Relaxed surfaces of Sc3Al2GaZnO10 (P21/c)

Miller indices refer to the conventional cell with roughly a = 20.1 Å, b = 6.5 Å, c = 5.6 Å, beta = 95.3°. A slab's termination, or an adsorbate's site, needn't be the most stable one. Unless it was free, the lattice is the bulk crystal's, which may come from another functional.

A (100) slab (8 Al, 4 Ga, 40 O, 12 Sc and 4 Zn atoms), relaxed in r2SCAN:
68
Lattice="5.6078 0 0 0 6.4944 0 0 0 33.0994" pbc="T T F"
O 4.144 0.739 7.426
O 1.34 2.509 7.426
O 4.266 4.132 7.556
O 1.462 5.61 7.556
Zn 0.437 0.84 7.861
Zn 3.241 2.407 7.861
Ga 0.494 4.047 7.906
Ga 3.298 5.695 7.906
O 0.489 4.034 9.805
O 3.293 5.707 9.805
O 0.441 0.839 9.899
O 3.245 2.408 9.899
Sc 4.191 4.039 10.782
Sc 1.387 5.702 10.782
Sc 4.217 0.829 10.965
Sc 1.413 2.418 10.965
O 2.303 0.736 11.872
O 5.107 2.511 11.872
O 2.369 4.131 11.868
O 5.173 5.61 11.868
O 4.217 0.819 13.579
O 1.414 2.428 13.579
Al 2.354 0.824 13.729
Al 5.158 2.423 13.729
Al 2.331 4.048 13.702
Al 5.135 5.693 13.702
O 4.212 4.05 13.849
O 1.408 5.692 13.849
O 2.269 3.971 15.538
O 5.073 5.77 15.538
O 2.4 0.892 15.569
O 5.204 2.356 15.569
Sc 4.204 4.045 16.357
Sc 1.4 5.697 16.357
Sc 4.208 0.798 16.743
Sc 1.404 2.45 16.743
O 0.404 4.139 17.53
O 3.208 5.603 17.53
O 0.535 0.724 17.561
O 3.339 2.523 17.561
O 4.2 0.803 19.251
O 1.396 2.445 19.251
Al 0.473 0.801 19.398
Al 3.277 2.446 19.398
Al 0.45 4.071 19.37
Al 3.253 5.67 19.37
O 4.194 4.067 19.52
O 1.39 5.675 19.52
O 0.435 0.884 21.231
O 3.239 2.363 21.231
O 0.501 3.983 21.227
O 3.305 5.758 21.227
Sc 4.195 4.076 22.135
Sc 1.391 5.666 22.135
Sc 4.22 0.792 22.317
Sc 1.416 2.455 22.317
O 2.363 4.086 23.2
O 5.167 5.655 23.2
O 2.314 0.787 23.294
O 5.118 2.46 23.294
Ga 2.31 0.8 25.193
Ga 5.114 2.448 25.193
Zn 2.367 4.087 25.239
Zn 5.171 5.654 25.239
O 4.146 0.884 25.544
O 1.342 2.363 25.544
O 4.268 3.986 25.673
O 1.464 5.756 25.673

A (021) slab (32 Al, 16 Ga, 160 O, 48 Sc and 16 Zn atoms), relaxed in r2SCAN:
272
Lattice="12.9603 0 0 1.543 19.9626 0 0 0 25.8761" pbc="T T F"
O 1.527 15.84 7.469
O 11.201 15.789 7.529
O 4.87 15.671 7.612
O 8.003 19.064 7.615
O 7.976 15.623 7.668
O 11.328 19.197 7.732
O 4.687 19.134 7.768
O 1.538 19.268 7.861
O 6.447 6.479 7.995
O 12.96 7.216 7.956
Al 7.991 17.342 7.989
Al 4.774 17.392 8.012
Al 1.538 17.532 8.017
Al 11.274 17.477 7.992
O 9.557 6.993 8.138
O 3.394 7.177 8.163
O 12.91 10.85 8.193
Zn 9.548 8.957 8.279
O 3.201 10.906 8.27
O 9.598 10.988 8.26
O 6.397 11.967 8.346
Zn 6.376 8.246 8.436
Ga 12.945 9.029 8.389
Ga 3.301 8.999 8.484
Sc 6.374 14.337 8.512
Sc 9.672 14.696 8.523
Sc 12.895 14.946 8.522
Sc 3.135 14.941 8.563
Sc 1.625 0.44 8.806
Sc 11.296 0.444 8.789
O 3.154 17.183 8.842
O 12.874 17.261 8.84
O 6.389 17.488 8.839
O 9.63 17.506 8.834
Sc 6.404 19.855 8.753
Sc 9.615 19.861 8.767
O 1.604 2.676 8.891
O 11.329 2.726 8.895
O 4.857 3.378 8.945
O 8.115 3.426 8.934
Sc 4.845 5.62 8.978
Sc 8.138 5.674 8.969
Sc 1.619 6.38 9.017
Sc 11.301 6.431 9.009
Zn 11.274 11.641 8.994
Zn 1.531 11.678 8.973
O 7.796 9.286 9.129
Ga 4.773 11.528 9.105
Ga 8.03 11.485 9.106
O 1.518 13.652 9.135
O 11.301 8.777 9.245
O 4.996 9.363 9.19
O 4.529 13.516 9.239
O 11.345 13.626 9.195
O 1.625 8.827 9.286
O 8.194 13.481 9.366
O 6.487 1.156 9.474
O 9.488 1.161 9.597
Al 3.221 3.022 9.627
Al 12.948 3.07 9.619
O 12.937 4.979 9.605
O 3.434 1.119 9.692
Al 6.492 3.056 9.658
Al 9.731 3.076 9.65
O 2.968 4.911 9.67
O 12.925 1.102 9.853
O 9.944 4.952 9.885
O 6.477 4.901 10.074
O 6.307 15.357 10.342
O 9.666 15.49 10.365
O 12.984 15.457 10.519
O 3.192 19.116 10.491
O 3.128 15.415 10.603
Al 6.398 17.22 10.645
O 12.733 19.168 10.569
Al 3.157 17.264 10.673
Al 9.624 17.321 10.68
Al 12.856 17.323 10.669
O 6.536 19.093 10.661
O 9.595 19.144 10.725
O 4.743 6.723 10.798
O 8.107 6.945 10.769
O 1.581 6.734 11.019
O 11.431 6.961 11.038
Zn 4.819 8.658 11.021
Ga 8.046 8.912 10.953
O 8.047 11.015 10.977
O 11.324 11.006 10.977
O 4.724 11.483 11.026
Ga 11.303 8.926 11.093
O 1.545 11.439 11.067
Zn 1.563 8.65 11.225
Sc 1.527 14.143 11.272
Sc 4.763 14.135 11.331
Sc 8.034 14.497 11.337
Sc 11.269 14.528 11.341
Sc 6.458 0.403 11.516
O 7.996 17.055 11.502
O 11.246 17.091 11.517
O 1.522 17.43 11.514
O 4.792 17.384 11.514
Sc 4.805 19.905 11.542
Sc 14.49 19.905 11.531
Sc 9.706 0.392 11.566
O 6.481 2.75 11.576
O 9.719 2.779 11.585
O 3.242 3.173 11.574
O 12.965 3.17 11.559
Sc 3.216 5.543 11.714
Sc 12.936 5.542 11.689
Sc 9.724 5.937 11.747
Sc 6.467 5.991 11.75
O 9.646 8.988 11.938
O 6.492 8.856 11.998
O 3.241 9.253 11.99
O 12.894 9.273 12.043
Ga 3.146 11.327 12.031
Ga 12.865 11.34 11.986
Zn 6.461 11.494 11.982
Zn 9.684 11.471 11.964
O 12.768 13.275 12.106
O 9.672 13.427 12.124
O 6.488 13.438 12.226
O 3.129 13.264 12.341
O 1.638 1.087 12.382
O 4.723 1.116 12.428
Al 1.616 2.918 12.474
Al 8.096 2.948 12.487
Al 11.352 2.914 12.482
Al 4.861 2.96 12.482
O 8.085 4.79 12.537
O 8.074 1.09 12.638
O 11.452 1.079 12.555
O 11.213 4.749 12.588
O 4.961 4.783 12.732
O 1.603 4.743 12.792
O 1.435 15.306 13.145
O 4.793 15.345 13.084
O 11.282 18.998 13.238
O 8.143 15.339 13.288
O 11.271 15.299 13.339
O 7.904 19.01 13.321
Al 1.535 17.128 13.394
Al 11.26 17.141 13.389
Al 4.78 17.17 13.402
Al 8.005 17.175 13.394
O 1.673 18.973 13.448
O 3.267 6.825 13.535
O 4.758 19.002 13.494
O 12.868 6.65 13.65
O 9.685 6.661 13.752
O 6.589 6.813 13.77
Ga 3.25 8.761 13.845
O 6.463 10.816 13.833
Zn 9.672 8.617 13.912
Zn 12.896 8.594 13.894
Ga 6.491 8.748 13.89
O 3.155 10.836 13.886
O 9.71 11.1 13.938
O 12.864 11.233 13.878
Sc 12.889 14.097 14.126
Sc 9.632 14.151 14.129
Sc 3.18 14.545 14.162
Sc 6.421 14.546 14.187
Sc 1.591 0.183 14.334
Sc 4.866 0.184 14.345
O 3.154 16.916 14.302
O 6.391 16.918 14.317
O 9.637 17.309 14.291
O 12.875 17.338 14.3
Sc 9.65 19.696 14.31
O 1.604 2.704 14.362
O 4.874 2.659 14.363
O 8.11 2.997 14.359
O 11.361 3.034 14.374
Sc 12.898 19.685 14.36
Sc 8.087 5.56 14.535
Sc 11.322 5.592 14.539
Sc 1.633 5.953 14.545
Sc 4.869 5.945 14.604
Zn 4.833 11.439 14.652
O 4.851 8.649 14.809
Ga 8.053 11.162 14.783
O 7.926 13.127 14.838
O 1.672 8.606 14.851
O 8.032 9.082 14.899
O 11.309 9.073 14.9
Ga 11.311 11.177 14.923
Zn 1.577 11.431 14.855
O 4.815 13.354 14.857
O 11.249 13.143 15.107
O 1.653 13.366 15.078
O 9.762 0.945 15.151
O 12.821 0.995 15.215
Al 3.239 2.824 15.203
Al 6.501 2.765 15.207
Al 9.732 2.768 15.196
Al 12.958 2.868 15.231
O 6.623 0.921 15.308
O 3.268 4.674 15.273
O 3.204 0.972 15.385
O 6.372 4.631 15.358
O 9.69 4.598 15.511
O 13.049 4.732 15.534
O 12.88 15.187 15.802
O 9.412 15.137 15.991
O 6.431 18.986 16.024
O 3.428 15.178 16.206
Al 9.625 17.012 16.226
Al 12.865 17.032 16.218
Al 3.175 17.066 16.249
O 2.962 18.969 16.184
O 6.42 15.109 16.272
Al 6.408 17.018 16.257
O 9.868 18.928 16.279
O 12.869 18.933 16.403
O 11.162 6.607 16.51
O 1.867 6.573 16.637
O 4.771 11.261 16.591
O 8.055 11.311 16.631
O 4.878 6.436 16.741
O 8.011 6.462 16.681
O 1.4 10.726 16.686
O 11.561 10.802 16.747
Ga 1.623 8.56 16.771
Ga 11.326 8.603 16.77
Zn 4.865 8.41 16.903
Zn 8.082 8.448 16.882
Sc 4.777 13.708 16.859
Sc 8.055 13.657 16.867
Sc 11.219 14.415 16.907
Sc 1.551 14.468 16.899
O 1.539 16.711 16.931
O 11.241 16.662 16.943
O 9.726 2.583 17.042
O 12.967 2.6 17.037
O 6.483 2.827 17.036
O 3.242 2.906 17.034
O 4.792 17.412 16.985
O 8.027 17.362 16.981
Sc 9.741 0.228 17.109
Sc 12.953 0.233 17.123
Sc 4.771 19.648 17.07
Sc 8.06 19.644 17.087
Sc 3.261 5.147 17.313
Sc 6.461 5.142 17.354
Sc 9.684 5.392 17.353
Sc 12.982 5.751 17.364
Ga 3.095 11.089 17.392
Zn 12.98 11.842 17.44
O 12.959 8.122 17.53
Ga 6.412 11.059 17.487
O 9.758 9.101 17.616
O 3.195 9.182 17.606
Zn 9.808 11.131 17.597
O 6.446 9.238 17.683
O 3.002 12.912 17.713
O 9.799 13.095 17.738
Al 4.858 2.557 17.859
Al 8.082 2.612 17.884
Al 1.622 2.697 17.864
Al 11.365 2.746 17.887
O 6.396 12.873 17.92
O 12.91 13.609 17.881
O 4.858 0.821 18.015
O 8.028 0.892 18.144
O 1.709 0.954 18.108
O 11.38 4.466 18.208
O 11.353 1.024 18.261
O 8.155 4.3 18.347
O 1.526 4.417 18.264
O 4.869 4.248 18.407

A (10-1) slab (16 Al, 8 Ga, 80 O, 24 Sc and 8 Zn atoms), relaxed in r2SCAN:
136
Lattice="6.4944 0 0 0 20.306 0 0 0 26.8634" pbc="T T F"
O 3.956 4.552 7.538
O 0.891 4.564 7.556
O 2.401 8.174 7.687
O 5.793 9.337 7.687
O 0.706 1.164 8.205
O 4.141 1.162 8.168
Al 0.798 2.923 8.192
Al 4.044 2.913 8.175
Sc 2.438 5.977 8.226
Zn 4.15 8.702 8.223
Sc 5.665 5.429 8.434
Ga 0.787 8.687 8.381
O 2.423 2.918 9.029
O 5.662 3.254 8.973
O 4.208 6.797 9
O 0.609 6.885 8.982
Sc 2.442 0.636 9.309
Sc 5.681 0.069 9.356
O 0.915 13.844 9.591
O 3.941 13.708 9.665
O 5.691 18.155 9.876
Zn 0.866 11.977 9.989
O 2.44 17.423 10.027
O 0.909 9.786 10.056
O 4.03 9.982 10.12
Ga 3.993 11.952 10.193
O 2.371 5.24 10.265
Sc 2.398 15.164 10.311
O 3.867 19.78 10.266
O 0.981 19.833 10.39
O 5.743 5.186 10.487
Sc 5.72 14.541 10.49
Al 0.814 17.928 10.639
Al 4.071 17.892 10.636
Al 5.655 3.367 10.813
Al 2.435 3.466 10.786
O 5.608 1.523 10.919
Sc 4.065 6.348 11.014
Sc 0.795 6.472 11.012
O 5.659 12.14 11.005
O 0.588 16.06 11
O 2.527 1.644 11.107
Zn 5.692 9.431 11.113
O 2.421 11.686 11.131
O 4.261 16.031 11.102
Ga 2.454 9.61 11.184
O 2.47 7.716 11.533
O 0.803 3.462 11.646
O 4.044 3.695 11.609
O 5.65 7.578 11.73
Sc 0.818 0.91 12.047
Sc 4.028 0.527 12.08
O 2.368 14.461 12.284
O 4.055 18.444 12.494
O 5.794 14.246 12.552
O 0.822 18.111 12.575
Ga 5.702 12.351 12.89
Zn 2.368 12.594 12.857
O 0.924 5.761 13.004
O 5.711 10.295 12.959
Sc 0.809 15.713 13.031
O 3.942 5.786 13.067
O 2.413 9.923 13.066
Sc 4.063 15.371 13.084
O 5.776 20.253 13.077
O 2.343 20.302 13.202
Al 4.054 3.956 13.444
Al 5.684 18.447 13.404
Al 2.44 18.463 13.419
Al 0.81 3.971 13.46
O 4.151 2.117 13.661
O 0.718 2.165 13.787
Sc 5.685 6.706 13.832
Sc 2.431 7.048 13.779
O 4.081 12.496 13.797
O 2.552 16.632 13.796
O 0.783 12.123 13.905
O 5.571 16.658 13.859
Zn 4.127 9.824 14.006
Ga 0.793 10.067 13.973
O 5.673 4.308 14.288
O 0.7 8.173 14.311
O 2.44 3.974 14.37
O 4.126 7.958 14.58
Sc 5.677 1.202 14.816
Sc 2.466 1.586 14.783
O 0.844 14.84 15.134
O 5.691 18.957 15.217
O 4.024 14.703 15.331
O 2.451 18.724 15.255
O 4.073 10.732 15.733
Ga 4.04 12.809 15.679
O 3.967 0.469 15.757
O 2.233 6.388 15.761
Zn 0.802 12.987 15.751
Sc 2.43 16.07 15.85
O 0.886 0.589 15.944
O 5.906 6.359 15.863
O 0.835 10.279 15.859
Sc 5.7 15.947 15.852
Al 4.059 18.953 16.077
Al 0.839 19.051 16.051
Al 2.424 4.526 16.228
Al 5.681 4.491 16.224
Sc 0.774 7.878 16.374
O 0.752 17.233 16.376
O 5.513 2.585 16.473
O 2.627 2.639 16.597
Sc 4.096 7.254 16.553
O 4.123 17.178 16.598
Ga 2.502 10.466 16.671
O 2.464 12.437 16.743
O 4.054 4.996 16.836
O 5.586 12.633 16.808
Zn 5.629 10.442 16.874
O 0.804 4.263 16.988
O 2.553 8.71 17.198
O 5.58 8.574 17.272
Sc 0.814 2.043 17.508
Sc 4.053 1.477 17.554
O 4.071 19.501 17.834
O 5.885 15.533 17.881
O 2.287 15.621 17.863
O 0.833 19.165 17.89
Sc 0.829 16.99 18.43
Ga 5.707 13.731 18.483
Zn 2.344 13.717 18.64
Sc 4.057 16.442 18.638
O 5.788 0.949 18.659
O 2.354 0.951 18.696
Al 2.45 19.505 18.688
Al 5.696 19.496 18.671
O 0.702 13.082 19.176
O 4.094 14.245 19.177
O 2.538 17.867 19.326
O 5.604 17.855 19.307

A (001) slab (16 Al, 8 Ga, 80 O, 24 Sc and 8 Zn atoms), relaxed in r2SCAN with the first 56 atoms held:
136
Lattice="6.4944 0 0 0 20.0221 0 0 0 26.7602" pbc="T T F"
O 2.54 0.707 11.224
O 4.093 10.903 11.203
Al 2.435 2.544 11.305
Al 5.679 2.508 11.289
O 2.324 4.372 11.416
O 5.8 4.331 11.529
Sc 4.051 13.837 11.466
Sc 0.814 14.194 11.496
O 0.813 16.655 11.734
O 4.053 17.003 11.751
Sc 4.043 19.433 11.958
Sc 0.796 19.862 12.01
O 0.806 2.27 12.216
O 4.06 2.618 12.233
O 2.553 14.942 12.438
Sc 4.061 5.079 12.471
Sc 0.804 5.436 12.502
O 5.571 14.901 12.551
Al 5.682 16.729 12.662
Al 2.432 16.765 12.679
O 5.787 18.566 12.744
O 0.845 8.37 12.764
O 4.052 8.685 12.84
O 2.342 18.582 12.903
Zn 0.838 11 13.036
Ga 4.038 10.806 13.066
O 0.874 12.943 13.206
O 3.976 12.743 13.296
O 2.519 6.28 13.464
O 5.62 6.08 13.554
Zn 5.657 8.023 13.725
Ga 2.456 8.218 13.695
O 4.152 0.441 13.857
O 2.442 10.338 13.92
O 0.707 0.457 14.016
O 5.649 10.653 13.996
Al 0.813 2.294 14.098
Al 4.063 2.258 14.081
O 0.923 4.122 14.209
O 3.941 4.081 14.322
Sc 5.691 13.588 14.258
Sc 2.433 13.944 14.289
O 2.435 16.405 14.527
O 5.688 16.754 14.544
Sc 5.698 19.183 14.751
Sc 2.451 19.612 14.802
O 2.441 2.02 15.009
O 5.682 2.368 15.026
O 0.694 14.692 15.231
Sc 5.68 4.83 15.264
Sc 2.444 5.186 15.295
O 4.17 14.652 15.344
Al 0.815 16.516 15.472
Al 4.06 16.48 15.455
O 3.955 18.316 15.536
O 2.402 8.121 15.557
O 0.899 13.68 7.649
O 4.008 13.584 7.652
Zn 0.902 11.842 7.816
Ga 4.01 11.831 7.867
O 2.516 10.935 8.23
O 0.712 1.048 8.3
O 4.14 1.056 8.263
O 5.634 11.162 8.325
O 0.897 4.529 8.598
O 3.949 4.523 8.582
Al 0.803 2.771 8.709
Al 4.044 2.768 8.692
Sc 5.731 14.162 8.77
Sc 2.416 14.672 8.759
O 2.442 16.8 9.073
O 5.7 17.457 9.108
Sc 2.448 0.228 9.238
Sc 5.68 19.723 9.157
O 2.425 2.508 9.512
O 5.666 2.866 9.531
Sc 5.667 5.166 9.682
Sc 2.41 5.734 9.704
O 0.634 15.24 9.702
O 4.246 15.187 9.785
Al 4.078 17.05 9.833
O 2.382 8.026 9.922
Al 0.817 17.096 9.858
O 3.884 18.917 9.911
O 5.7 8.916 10.13
O 0.97 18.953 10.052
Zn 2.445 11.264 10.245
Ga 5.72 10.833 10.262
O 2.396 13.251 10.322
O 5.762 12.95 10.428
O 0.6 6.379 10.638
O 4.165 6.202 10.691
Zn 4.058 8.214 10.847
Ga 0.816 8.333 10.827
O 5.596 0.682 11.033
O 0.891 10.599 11.082
O 5.603 8.425 15.678
O 0.899 18.341 15.727
Ga 5.678 10.69 15.933
Zn 2.437 10.809 15.913
O 5.894 12.644 16.122
O 2.329 12.822 16.069
O 0.732 6.073 16.332
O 4.098 5.772 16.438
Zn 4.049 7.759 16.516
Ga 0.774 8.19 16.498
O 0.794 10.107 16.63
O 5.524 0.071 16.708
O 2.61 0.106 16.849
O 4.112 10.998 16.838
Al 5.677 1.928 16.902
Al 2.416 1.973 16.927
O 2.249 3.836 16.975
O 5.861 3.784 17.058
Sc 4.084 13.29 17.057
Sc 0.827 13.857 17.078
O 0.829 16.158 17.229
O 4.069 16.516 17.248
Sc 4.047 18.796 17.522
Sc 0.814 19.323 17.603
O 0.795 1.567 17.652
O 4.052 2.223 17.687
Sc 4.079 4.352 18.002
Sc 0.764 4.861 17.99
Al 2.45 16.256 18.068
Al 5.691 16.253 18.051
O 2.546 14.5 18.178
O 5.597 14.495 18.162
O 0.86 7.861 18.435
O 3.978 8.089 18.53
O 2.354 17.967 18.497
O 5.783 17.976 18.461
Ga 2.484 7.193 18.893
Zn 5.592 7.181 18.944
O 5.595 5.343 19.112
O 2.486 5.44 19.109

A (11-2) slab (32 Al, 16 Ga, 160 O, 48 Sc and 16 Zn atoms), relaxed in r2SCAN:
272
Lattice="14.1476 0 0 6.6692 19.9646 0 0 0 25.5963" pbc="T T F"
O 5.224 11.782 7.529
O 17.826 15.449 7.492
O 17.578 18.981 7.728
O 7.232 13.561 7.864
Sc 5.23 14.027 7.853
Al 17.867 17.207 7.887
Zn 7.035 11.703 8.011
O 19.597 17.475 8.031
O 14.432 1.135 8.111
O 11.211 6.759 8.058
Zn 11.289 8.696 8.148
O 10.856 10.671 8.14
O 9.337 15.504 8.098
Sc 19.54 19.693 8.145
O 13.148 9.394 8.234
O 12.69 3.211 8.296
O 9.017 18.96 8.345
O 14.769 4.643 8.425
Sc 12.719 5.375 8.408
O 12.565 13.048 8.401
Al 14.408 2.887 8.518
Ga 12.606 11.168 8.531
Sc 10.925 14.289 8.485
Al 9.293 17.221 8.533
O 2.754 6.796 8.688
O 11.054 17.466 8.668
O 6.165 4.532 8.829
O 16.556 10.565 8.791
O 14.625 15.409 8.82
Sc 10.937 19.664 8.819
O 5.913 1.021 8.876
O 4.12 3.145 8.915
Ga 4.215 11.094 8.908
O 14.803 18.871 8.945
Sc 4.209 5.313 9.012
Ga 16.869 8.652 8.972
O 4.512 9.141 8.973
Al 5.85 2.785 9.13
Sc 16.587 14.693 9.094
O 18.107 13.254 9.181
Al 14.809 17.13 9.188
Sc 9.881 0.121 9.282
O 7.906 10.61 9.336
O 16.649 16.929 9.268
O 9.871 2.428 9.443
O 7.92 6.85 9.427
O 11.878 0.866 9.509
Sc 7.967 14.524 9.495
O 5.954 15.205 9.483
Al 11.586 2.787 9.614
Sc 9.933 6.203 9.61
Zn 9.816 11.35 9.584
Al 6.165 17.064 9.608
Ga 8.041 8.651 9.69
O 9.78 13.306 9.742
Sc 1.293 0.222 9.78
O 11.403 4.708 9.778
O 9.889 8.542 9.764
O 7.994 16.866 9.818
O 20.469 18.94 9.766
O 13.457 6.541 9.904
Zn 13.614 8.544 9.898
Sc 15.432 5.896 10.033
O 11.793 15.208 10.011
O 3.219 0.932 10.056
O 1.228 2.554 10.069
Sc 13.593 13.975 10.094
O 13.545 11.299 10.183
Zn 15.52 11.373 10.205
Al 3.052 2.798 10.271
O 15.544 8.437 10.306
O 15.519 13.341 10.344
Al 11.763 17.067 10.254
Sc 13.604 19.756 10.441
O 2.947 4.652 10.498
O 5.034 6.408 10.507
O 13.572 17.182 10.511
O 11.691 18.922 10.518
Sc 6.908 5.369 10.591
Zn 5.073 8.339 10.618
O 6.854 2.887 10.697
O 4.993 11.301 10.687
O 8.588 0.882 10.797
Al 8.739 2.758 10.794
O 8.851 4.638 10.869
O 7.007 13.049 10.947
Sc 4.978 13.852 10.942
O 17.462 15.21 10.872
O 17.197 18.897 10.909
O 6.843 9.05 11.039
Ga 6.831 11.123 10.97
Al 17.363 17.058 10.962
O 19.194 17.208 11.114
Sc 19.164 19.674 11.24
O 12.422 2.911 11.331
O 10.595 10.745 11.347
O 10.73 6.713 11.438
Ga 10.701 8.664 11.446
O 14.386 4.568 11.498
Sc 12.455 5.384 11.491
O 12.533 9.033 11.536
O 8.681 15.156 11.484
Al 8.744 17.01 11.538
O 8.786 18.844 11.483
O 14.251 0.871 11.573
Al 14.275 2.709 11.554
Ga 12.432 11.146 11.664
O 12.325 13.085 11.721
Sc 10.586 14.332 11.665
O 10.606 16.799 11.687
Sc 3.905 0.086 11.904
O 3.865 2.544 11.944
O 16.1 10.66 11.988
O 14.204 15.109 11.998
O 5.862 0.86 12.139
O 16.153 6.637 12.101
Ga 16.17 8.563 12.078
Al 5.751 2.674 12.189
O 5.637 4.504 12.216
Sc 3.877 5.659 12.159
O 3.913 8.671 12.213
Al 14.318 16.946 12.174
O 14.424 18.792 12.221
Zn 3.826 11.17 12.307
Sc 16.15 14.274 12.259
O 16.171 16.804 12.355
Sc 9.442 0.032 12.51
O 7.534 6.419 12.512
O 17.961 13.139 12.49
O 11.378 0.854 12.601
O 9.441 2.562 12.561
O 5.815 15.067 12.565
Zn 7.595 8.344 12.729
O 7.548 10.934 12.69
Al 11.29 2.698 12.793
Sc 9.432 5.607 12.766
Sc 7.645 13.995 12.83
Al 5.787 16.904 12.803
O 9.529 8.668 12.907
Zn 9.482 11.258 12.867
O 11.262 4.535 13.032
O 7.637 17.04 13.036
O 19.847 18.748 12.995
O 13.264 6.463 13.106
O 9.543 13.183 13.085
Sc 7.635 19.57 13.086
O 15.054 2.798 13.241
Sc 15.074 5.328 13.337
Zn 13.251 8.432 13.289
O 2.653 0.81 13.376
Al 2.759 2.656 13.423
O 13.164 10.931 13.383
Sc 13.201 13.943 13.437
O 11.44 15.098 13.381
Al 11.326 16.928 13.408
Ga 15.055 11.039 13.518
O 15.071 12.965 13.496
O 11.215 18.742 13.457
O 2.873 4.493 13.599
O 15.125 8.942 13.608
O 13.212 17.058 13.652
Sc 13.172 19.516 13.692
O 6.471 2.803 13.909
Sc 6.491 5.271 13.931
O 4.753 6.517 13.875
Ga 4.645 8.456 13.933
Al 16.95 16.893 14.042
O 16.974 18.731 14.023
O 8.291 0.758 14.114
Al 8.333 2.592 14.058
O 8.396 4.446 14.112
O 4.544 10.569 14.06
Sc 18.77 14.218 14.105
O 16.839 15.035 14.099
O 6.482 8.857 14.25
Ga 6.376 10.938 14.15
O 6.347 12.889 14.159
O 18.803 16.691 14.266
Sc 18.73 19.893 14.356
O 12.031 2.394 14.483
Al 13.862 2.544 14.634
O 10.071 6.553 14.65
Ga 10.246 8.479 14.626
O 10.234 10.552 14.558
O 14.028 0.705 14.688
O 13.763 4.392 14.725
Sc 12.099 5.75 14.654
O 8.226 14.964 14.728
Al 8.338 16.844 14.802
O 8.489 18.72 14.799
O 12.085 8.301 14.91
O 10.223 16.715 14.899
Zn 12.004 11.263 14.979
Sc 10.169 14.233 15.006
O 5.386 0.68 15.078
O 3.506 2.42 15.085
O 12.044 13.194 15.089
O 14.13 14.95 15.098
Sc 10.142 19.81 15.155
Al 5.314 2.535 15.342
O 15.705 6.261 15.252
O 15.681 11.165 15.29
Al 14.025 16.804 15.326
Zn 15.705 8.229 15.391
O 3.533 8.303 15.414
Sc 3.484 5.627 15.502
O 15.849 17.048 15.528
O 13.858 18.671 15.541
O 5.284 4.394 15.585
Sc 15.792 13.707 15.563
Zn 17.611 11.058 15.698
O 17.768 13.061 15.692
O 10.756 0.662 15.83
O 9.083 2.736 15.778
O 7.188 11.06 15.832
O 5.674 14.894 15.819
Sc 15.784 19.381 15.817
O 7.297 6.296 15.854
Ga 9.036 10.951 15.906
Al 10.912 2.538 15.988
Zn 7.261 8.252 16.012
Sc 7.144 13.399 15.986
Al 19.639 16.815 15.982
O 11.123 4.397 16.113
Sc 9.111 5.078 16.102
O 19.347 18.736 16.087
O 9.158 12.752 16.169
O 7.206 17.174 16.153
O 14.576 2.673 16.328
O 9.171 8.992 16.261
Sc 7.196 19.481 16.314
Al 2.268 2.472 16.409
O 13.118 6.348 16.415
Sc 14.638 4.909 16.503
Al 11.227 16.817 16.467
O 12.566 10.462 16.623
Ga 14.356 10.95 16.625
Sc 12.868 14.289 16.584
O 2.274 0.731 16.651
Ga 12.862 8.508 16.689
O 12.958 16.457 16.682
O 11.164 18.581 16.72
O 2.452 4.193 16.776
O 14.669 9.037 16.805
O 10.912 15.07 16.767
Sc 12.809 19.903 16.778
O 6.023 2.136 16.928
O 14.323 12.806 16.909
Al 7.784 2.381 17.064
Sc 6.152 5.313 17.111
Ga 4.472 8.434 17.066
Al 16.817 16.715 17.078
O 4.513 6.554 17.196
Sc 18.506 14.227 17.188
O 16.456 14.959 17.171
O 8.06 0.642 17.252
O 18.535 16.391 17.3
O 3.929 10.208 17.362
Zn 5.789 10.906 17.448
O 7.741 4.098 17.499
O 6.221 8.931 17.457
O 5.866 12.843 17.539
O 16.793 18.467 17.486
Sc 18.354 19.874 17.451
O 11.628 2.127 17.565
Zn 10.042 7.899 17.585
Al 13.358 2.395 17.709
Sc 11.847 5.575 17.744
O 9.846 6.041 17.732
O 13.647 0.621 17.868
O 13.399 4.153 18.105
O 11.853 7.82 18.068
